Relaxed surfaces of Sc3Al2GaZnO10 (C2/c)

Miller indices refer to the conventional cell with roughly a = 40.4 Å, b = 6.5 Å, c = 5.6 Å, beta = 95.2°. A slab's termination, or an adsorbate's site, needn't be the most stable one. Unless it was free, the lattice is the bulk crystal's, which may come from another functional.

A (021) slab (32 Al, 16 Ga, 160 O, 48 Sc and 16 Zn atoms), relaxed in r2SCAN with the first 112 atoms held:
272
Lattice="12.9369 0 0 4.8875 20.1427 0 0 0 25.7838" pbc="T T F"
O 4.856 3.798 10.847
O 8.148 3.765 10.802
Zn 8.111 1.708 10.942
Ga 4.873 1.908 10.936
O 1.656 3.801 10.904
O 11.427 3.769 10.879
Zn 11.368 1.71 10.981
Ga 1.661 1.909 10.975
O 9.66 19.49 11.018
O 13.024 19.53 10.95
O 16.353 19.537 11.113
Sc 6.521 16.048 11.207
Sc 16.188 16.33 11.222
O 6.528 19.498 11.195
Sc 9.782 16.05 11.253
Sc 12.974 16.332 11.258
O 3.28 13.205 11.38
O 12.976 13.205 11.367
O 6.517 13.5 11.357
O 9.751 13.5 11.356
Sc 6.512 10.318 11.488
Sc 9.761 10.319 11.512
Sc 3.295 10.719 11.493
Sc 12.983 10.717 11.468
O 3.29 7.537 11.623
O 12.993 7.537 11.624
O 6.527 7.831 11.6
O 9.769 7.832 11.613
Sc 9.77 4.705 11.722
Sc 12.962 4.987 11.727
O 3.279 1.538 11.785
Sc 6.557 4.706 11.758
Sc 3.286 4.989 11.773
O 6.391 1.499 11.867
O 9.72 1.507 12.03
O 13.084 1.546 11.962
Ga 4.935 19.129 12.044
Ga 8.146 19.127 12.006
Zn 11.376 19.327 11.999
Zn 14.633 19.329 12.038
O 4.951 17.239 12.134
O 8.152 17.236 12.076
O 11.317 17.268 12.102
O 14.596 17.271 12.178
O 4.799 9.547 12.424
O 14.62 9.575 12.362
Al 4.904 7.715 12.547
Al 14.611 7.74 12.538
O 11.474 9.582 12.513
O 8.154 5.883 12.55
O 11.291 5.886 12.605
Al 8.146 7.716 12.56
Al 11.389 7.741 12.559
O 8.128 9.555 12.587
O 1.659 5.891 12.727
O 4.989 5.888 12.67
O 12.914 15.276 13.114
O 16.244 15.273 13.057
O 9.775 11.61 13.196
Al 3.291 13.424 13.246
Al 6.514 13.423 13.225
Al 9.757 13.448 13.224
Al 12.999 13.449 13.237
O 6.611 15.279 13.179
O 9.749 15.282 13.233
O 6.429 11.583 13.27
O 3.282 11.589 13.422
O 13.104 11.617 13.36
O 3.307 3.893 13.605
Zn 3.27 1.836 13.746
Ga 12.968 2.035 13.739
O 6.586 3.897 13.682
O 9.751 3.928 13.708
O 12.952 3.926 13.65
Zn 6.527 1.837 13.785
Ga 9.757 2.037 13.778
O 4.818 19.618 13.822
O 8.183 19.658 13.754
O 11.511 19.665 13.917
Sc 14.616 16.175 14.011
Sc 11.346 16.458 14.026
O 14.624 19.626 13.999
Sc 4.94 16.178 14.057
Sc 8.133 16.46 14.062
O 8.134 13.332 14.171
O 11.376 13.333 14.184
O 4.909 13.627 14.16
O 14.613 13.627 14.161
Sc 4.919 10.447 14.316
Sc 14.608 10.446 14.291
Sc 8.142 10.845 14.272
Sc 11.39 10.846 14.296
O 8.152 7.665 14.428
O 11.385 7.665 14.427
O 4.927 7.96 14.417
O 14.622 7.959 14.404
Sc 4.929 4.832 14.526
Sc 8.121 5.114 14.53
O 11.374 1.666 14.589
Sc 1.715 4.834 14.562
Sc 11.382 5.116 14.577
O 1.55 1.627 14.671
O 4.878 1.634 14.834
O 8.243 1.674 14.766
Ga 13.03 19.257 14.848
Ga 16.242 19.255 14.809
Zn 6.534 19.455 14.802
Zn 9.791 19.456 14.842
O 6.476 17.395 14.905
O 13.046 17.366 14.937
O 16.247 17.364 14.88
O 9.754 17.399 14.982
O 16.258 14.833 7.435
O 12.955 14.831 7.451
O 6.533 14.871 7.49
O 9.715 14.867 7.51
O 6.492 11.45 7.561
O 3.225 11.382 7.699
O 9.814 11.4 7.653
O 12.993 11.327 7.777
O 12.99 3.528 7.914
Al 3.262 13.12 7.887
Al 9.778 13.137 7.898
Al 12.974 13.078 7.915
Al 6.509 13.17 7.87
O 6.496 4.068 7.967
O 3.471 3.63 8.117
O 9.528 3.556 8.091
Zn 12.965 1.524 8.161
O 4.919 19.727 8.228
Zn 3.365 1.599 8.289
O 11.372 19.074 8.308
Ga 9.61 1.663 8.366
Ga 6.48 2.39 8.442
Sc 11.394 15.837 8.425
Sc 4.87 15.875 8.436
Sc 8.117 15.936 8.423
O 8.25 19.674 8.369
O 14.534 19.822 8.359
Sc 14.609 15.7 8.469
Sc 11.344 10.166 8.727
Sc 4.912 10.59 8.695
Sc 8.133 10.697 8.707
O 8.132 13.072 8.728
O 4.892 13.182 8.719
O 11.37 13.304 8.723
O 14.595 13.378 8.711
Sc 14.608 10.14 8.753
Sc 1.672 4.239 8.906
Sc 11.39 4.22 8.929
O 4.879 7.3 8.939
O 11.369 7.911 8.906
O 14.596 7.939 8.922
O 7.888 1.445 8.981
Sc 4.786 5.008 8.956
Sc 8.191 4.998 9.007
O 8.143 7.235 8.95
O 5.123 1.465 9.15
O 11.254 1.84 9.082
O 16.187 17.011 9.134
Zn 6.522 19.129 9.072
Ga 12.985 19.069 9.116
Zn 16.251 19.121 9.071
O 1.682 1.786 9.181
O 6.487 17.012 9.182
O 9.708 17.032 9.22
O 13.099 17.045 9.163
Ga 9.779 19.025 9.156
O 6.54 9.469 9.479
O 9.541 9.484 9.574
O 12.985 5.682 9.668
Al 12.979 7.542 9.673
Al 3.262 7.595 9.699
Al 6.516 7.561 9.684
Al 9.769 7.563 9.671
O 3.464 9.512 9.69
O 3.054 5.726 9.781
O 9.954 5.7 9.829
O 12.957 9.545 9.807
O 6.488 5.712 10.003
O 4.816 15.141 10.35
O 8.135 15.12 10.272
O 14.634 11.471 10.414
O 11.453 15.159 10.359
O 11.238 11.441 10.499
Al 4.905 13.31 10.536
Al 8.131 13.276 10.545
Al 11.354 13.274 10.518
Al 14.602 13.3 10.525
O 14.602 15.136 10.466
O 5.027 11.491 10.551
O 8.109 11.465 10.651
O 9.794 9.7 15.133
Al 9.771 7.888 15.239
Al 12.998 7.854 15.248
O 12.875 9.673 15.233
O 3.301 6.029 15.317
Al 3.3 7.864 15.259
Al 6.549 7.89 15.266
O 6.665 9.724 15.285
O 6.45 6.005 15.425
O 13.086 6.023 15.434
O 3.268 9.693 15.37
O 9.767 6.044 15.512
O 11.415 15.452 15.781
O 4.946 11.619 15.977
O 14.848 15.438 16.002
O 7.949 15.464 15.954
O 14.439 11.653 16.093
Al 4.924 13.622 16.111
Al 8.133 13.601 16.113
Al 11.387 13.604 16.1
Al 14.64 13.569 16.085
O 4.918 15.482 16.115
O 8.362 11.681 16.21
O 11.363 11.696 16.305
Ga 8.124 2.14 16.628
O 4.804 4.119 16.62
O 8.194 4.133 16.564
O 11.416 4.153 16.602
O 16.22 19.378 16.602
O 12.78 19.7 16.634
Zn 1.652 2.043 16.713
Zn 11.381 2.035 16.712
Ga 4.917 2.095 16.667
O 1.715 4.153 16.65
O 6.648 19.324 16.702
O 9.76 13.929 16.834
O 13.023 13.864 16.845
Sc 9.712 16.166 16.777
Sc 13.116 16.156 16.828
O 10.015 19.719 16.803
O 3.307 13.225 16.862
O 6.534 13.253 16.878
Sc 6.513 16.945 16.855
Sc 16.231 16.926 16.877
Sc 3.294 11.024 17.031
O 3.307 7.786 17.073
O 6.533 7.86 17.061
O 13.01 7.982 17.065
O 9.77 8.092 17.055
Sc 9.77 10.468 17.077
Sc 12.991 10.574 17.088
Sc 6.559 10.998 17.057
Sc 13.032 5.289 17.348
Sc 3.293 5.464 17.314
Ga 11.423 18.774 17.342
O 3.369 1.342 17.425
O 9.653 1.49 17.415
Sc 9.786 5.228 17.361
Sc 6.509 5.328 17.358
Ga 8.293 19.501 17.418
O 6.531 2.09 17.475
Zn 14.538 19.566 17.495
O 12.983 1.437 17.556
Zn 4.938 19.64 17.623
O 14.431 17.534 17.667
O 8.374 17.608 17.693
O 11.406 17.097 17.817
Al 8.124 8.027 17.885
Al 11.394 7.995 17.914
Al 14.641 8.044 17.897
Al 4.929 8.086 17.868
O 4.912 17.636 17.87
O 4.91 9.837 18.007
O 8.089 9.764 18.131
O 14.677 9.782 18.085
O 11.411 9.714 18.222
O 1.644 6.331 18.349
O 4.947 6.333 18.333
O 8.188 6.297 18.274
O 11.37 6.293 18.294

A (20-1) slab (16 Al, 8 Ga, 80 O, 24 Sc and 8 Zn atoms), relaxed in r2SCAN:
136
Lattice="6.488 0 0 -3.244 20.4718 0 0 0 26.8151" pbc="T T F"
O 0.718 5.664 7.535
O 2.527 0.9 7.645
O 4.143 5.637 7.567
O 5.623 1.989 7.731
Sc 5.685 4.226 8.224
Al 0.811 7.299 8.179
Al 4.055 7.288 8.179
O 3.957 9.044 8.158
O 0.904 9.058 8.181
Zn 0.881 1.446 8.285
Ga 3.992 1.532 8.386
Sc 2.406 4.777 8.439
O 3.874 3.341 9.028
O 0.965 3.382 8.952
O 2.431 6.96 8.973
O -0.809 7.304 9.025
Sc -0.828 9.59 9.284
Sc 2.423 10.16 9.328
O -2.311 16.779 9.619
O 0.687 16.907 9.58
O 2.418 12.412 9.833
O -0.82 13.133 9.961
Zn -2.353 18.677 10.019
O 4.041 0.273 10.052
Ga 0.775 18.667 10.111
O 0.884 0.308 10.184
O 4.234 10.769 10.246
Sc -0.86 15.444 10.245
O -0.78 4.982 10.257
O 0.638 10.711 10.342
O 2.375 5.027 10.494
Sc 2.442 16.095 10.462
Al 0.801 12.649 10.58
Al 4.042 12.667 10.583
Al -0.82 6.764 10.784
Al 2.449 6.854 10.809
O 2.501 8.709 10.903
O 0.998 14.577 10.931
O 2.405 18.531 10.902
Sc 0.816 3.713 10.966
O 3.863 14.521 11.045
Sc 4.053 3.883 11.052
O -0.907 8.594 11.091
O -0.732 18.872 11.145
Ga 2.459 0.653 11.17
Zn 5.712 0.69 11.188
O 2.47 2.523 11.578
O 4.062 6.539 11.616
O 0.811 6.771 11.638
O 5.644 2.609 11.666
Sc 0.802 9.355 12.018
Sc 4.081 9.711 12.054
O -0.805 16.22 12.272
O 4.059 12.171 12.468
O 0.812 12.442 12.484
O 2.404 16.299 12.496
Ga -0.806 18.02 12.803
Sc 0.851 14.933 12.934
Zn 2.41 18.293 12.876
O 2.555 0.174 12.985
O 0.771 4.49 12.984
O 2.317 20.458 13.05
O 4.091 4.449 13.089
O 2.346 10.315 13.05
Sc 4.018 15.114 13.051
O -0.724 10.276 13.162
Al -0.796 12.121 13.36
Al 2.42 12.128 13.36
Al 0.824 6.283 13.455
Al 4.04 6.29 13.455
O 3.968 8.135 13.653
O -0.847 13.962 13.727
Sc 5.714 3.297 13.764
O 0.898 8.097 13.765
O 2.473 13.922 13.831
O 0.689 18.237 13.83
O -2.317 18.425 13.765
Zn 0.834 0.118 13.94
Sc 2.393 3.478 13.882
Ga 4.05 0.391 14.013
O 0.84 2.112 14.319
O 2.432 5.969 14.331
O -0.815 6.24 14.348
O 4.049 2.191 14.543
Sc -0.837 8.7 14.761
Sc 2.442 9.056 14.798
O -2.4 15.802 15.149
O 2.433 11.641 15.178
O -0.818 11.872 15.199
O 0.774 15.888 15.237
Zn -2.468 17.721 15.627
Ga 0.785 17.758 15.645
O 4.151 9.817 15.724
O 0.732 20.011 15.67
O 5.869 3.89 15.77
Sc -0.809 14.529 15.763
Sc 2.428 14.698 15.849
O 2.246 3.835 15.884
O 0.743 9.702 15.912
O -2.405 20.352 15.913
Al 0.795 11.558 16.006
Al 4.064 11.648 16.031
Al -0.798 5.744 16.233
Al 2.443 5.762 16.235
O 0.869 13.384 16.321
Sc 0.802 2.316 16.353
O 2.606 7.7 16.473
Sc 4.104 2.967 16.57
O -0.99 7.642 16.57
O 4.024 13.429 16.558
O 2.36 18.104 16.632
Ga -0.775 20.216 16.704
O -0.797 18.138 16.763
Zn 2.353 20.206 16.796
O 4.064 5.278 16.854
O 0.826 5.999 16.983
O 2.557 1.504 17.235
O 5.555 1.632 17.196
Sc 0.821 8.252 17.487
Sc 4.072 8.821 17.531
O 4.053 11.107 17.79
O 0.813 11.451 17.842
O -0.63 15.07 17.788
O 2.279 15.03 17.863
Sc 0.838 13.634 18.376
Ga -0.748 16.879 18.429
Zn 2.363 16.966 18.53
O 2.34 9.354 18.634
Al -0.811 11.123 18.636
Al 2.433 11.112 18.636
Sc 4.047 14.185 18.591
O -0.713 9.367 18.657
O -2.379 16.422 19.084
O -0.899 12.774 19.248
O 0.716 17.511 19.17
O 2.526 12.747 19.281
